Relaxed surfaces of Zr8C3O2 (C2/m)

Miller indices refer to the conventional cell with roughly a = 10.8 Å, b = 6.6 Å, c = 5.7 Å, beta = 91.0°. A slab's termination, or an adsorbate's site, needn't be the most stable one. Unless it was free, the lattice is the bulk crystal's, which may come from another functional.

A (310) slab (12 C, 8 O and 32 Zr atoms), relaxed in r2SCAN:
52
Lattice="5.6711 0 0 0.1085 11.243 0 0 0 28.3116" pbc="T T F"
Zr 1.01 0.936 7.715
Zr 3.813 10.752 8.409
C 2.882 1.54 8.705
Zr 1.801 3.475 9.141
O 0.17 7.344 9.068
Zr 1.046 9.276 9.076
C 5.643 0.055 9.399
Zr 4.753 2.081 9.892
Zr 4.013 7.804 9.931
O 5.692 4.118 10.167
C 2.941 9.837 10.22
Zr 1.856 0.658 10.672
Zr 1.026 6.225 10.664
Zr 3.883 4.843 11.432
Zr 4.832 10.461 11.389
C 2.903 6.899 11.759
O 0.038 1.322 11.926
Zr 2 8.99 12.119
Zr 1.051 3.385 12.19
C 0.096 5.454 12.583
Zr 3.865 1.939 13.048
Zr 4.8 7.5 12.959
C 2.943 4.02 13.34
O 0.138 9.56 13.283
Zr 1.985 6.063 13.689
Zr 1.064 0.432 13.82
Zr 4.825 4.683 14.492
Zr 4.012 10.295 14.622
C 2.945 1.095 14.972
O 0.187 6.798 15.029
Zr 2.023 3.176 15.263
Zr 1.196 8.858 15.353
C 0.23 10.903 15.729
Zr 4.837 1.73 16.122
Zr 3.997 7.367 16.192
O 0.179 3.793 16.386
C 3.093 9.459 16.553
Zr 2.005 0.272 16.879
Zr 1.165 5.896 16.923
Zr 4.032 4.456 17.64
Zr 4.97 10.132 17.647
O 0.196 0.996 18.145
C 3.056 6.521 18.091
Zr 1.135 3.033 18.42
Zr 1.983 8.554 18.38
C 0.245 5.06 18.913
Zr 4.087 1.64 19.17
Zr 4.951 7.081 19.235
O 0.156 9.014 19.243
C 3.006 3.575 19.607
Zr 2.183 5.606 19.902
Zr 4.878 4.179 20.597

A (20-1) slab (9 C, 6 O and 24 Zr atoms), relaxed in r2SCAN with the first 13 atoms held:
39
Lattice="6.5879 0 0 -3.294 7.7262 0 0 0 25.4052" pbc="T T F"
Zr -1.604 5.704 11.436
Zr 1.604 5.704 11.436
C 0 4.083 11.735
Zr 1.604 2.462 12.033
Zr 4.984 2.462 12.033
Zr 3.294 7.678 13.436
Zr 0 7.695 13.451
O 3.294 2.333 13.617
C -1.639 6.124 13.702
C 1.639 6.124 13.702
O 0 2.19 13.788
Zr 0 4.553 13.954
Zr 3.294 4.57 13.969
Zr 1.571 1.56 7.645
Zr 5.017 1.56 7.645
C 3.294 7.674 7.671
Zr -1.712 6.175 8.243
Zr 1.712 6.175 8.243
Zr 0 3.585 9.535
Zr 3.294 3.586 9.515
O 0 5.925 9.612
C 1.644 2.042 9.789
C 4.944 2.042 9.789
O 3.294 5.819 9.806
Zr 3.294 0.448 10.016
Zr 0 0.437 10.099
Zr 1.682 2.081 15.36
Zr 4.906 2.081 15.36
C 3.294 0.466 15.665
Zr -1.583 6.552 15.987
Zr 1.583 6.552 15.987
Zr 3.294 4.053 17.348
Zr 0 4.01 17.391
O 3.294 6.382 17.425
O 0 6.197 17.571
Zr 0 0.891 17.719
C 1.666 2.52 17.718
C 4.922 2.52 17.718
Zr 3.294 0.912 17.807

A (10-1) slab (15 C, 10 O and 40 Zr atoms), relaxed in r2SCAN:
65
Lattice="6.5879 0 0 0 12.0315 0 0 0 27.522" pbc="T T F"
O 0 7.156 8.147
C 3.294 4.637 8.52
Zr 0 9.198 8.553
Zr 3.294 9.23 8.554
C 1.653 10.683 8.641
C 4.935 10.683 8.641
Zr 1.703 3.078 8.657
Zr 4.884 3.078 8.657
Zr 0 0.246 8.976
Zr 3.294 0.243 8.982
Zr 1.682 6.173 8.953
Zr 4.906 6.173 8.953
O 0 2.414 9.904
O 3.294 2.247 10.044
Zr 0 4.42 10.993
Zr 3.294 4.415 11.014
Zr 1.605 10.384 11.023
Zr 4.983 10.384 11.023
C 1.639 6.036 11.215
C 4.949 6.036 11.215
C 0 12.012 11.21
Zr 1.597 1.616 11.466
Zr 4.991 1.616 11.466
Zr 3.294 7.597 11.471
Zr 0 7.579 11.55
O 3.294 9.756 12.447
O 0 9.579 12.586
Zr 1.702 5.679 13.5
Zr 4.886 5.679 13.5
Zr 3.294 11.749 13.524
Zr 0 11.756 13.482
C 1.65 1.285 13.761
C 4.938 1.285 13.761
C 3.294 7.301 13.761
Zr 0 2.847 14.04
Zr 3.294 2.853 13.998
Zr 1.702 8.923 14.022
Zr 4.886 8.923 14.022
O 0 5.023 14.936
O 3.294 4.846 15.075
Zr 0 7.024 15.972
Zr 1.597 0.954 16.056
Zr 4.991 0.954 16.056
Zr 3.294 7.005 16.052
C 0 2.59 16.312
C 1.639 8.566 16.307
C 4.949 8.566 16.307
Zr 1.605 4.218 16.499
Zr 4.983 4.218 16.499
Zr 0 10.182 16.529
Zr 3.294 10.187 16.508
O 3.294 0.324 17.478
O 0 0.157 17.618
Zr 0 2.325 18.546
Zr 3.294 2.328 18.54
Zr 1.682 8.429 18.569
Zr 4.906 8.429 18.569
C 1.653 3.919 18.881
C 4.935 3.919 18.881
Zr 1.703 11.524 18.865
Zr 4.884 11.524 18.865
Zr 0 5.405 18.969
Zr 3.294 5.373 18.968
C 3.294 9.965 19.002
O 0 7.447 19.376
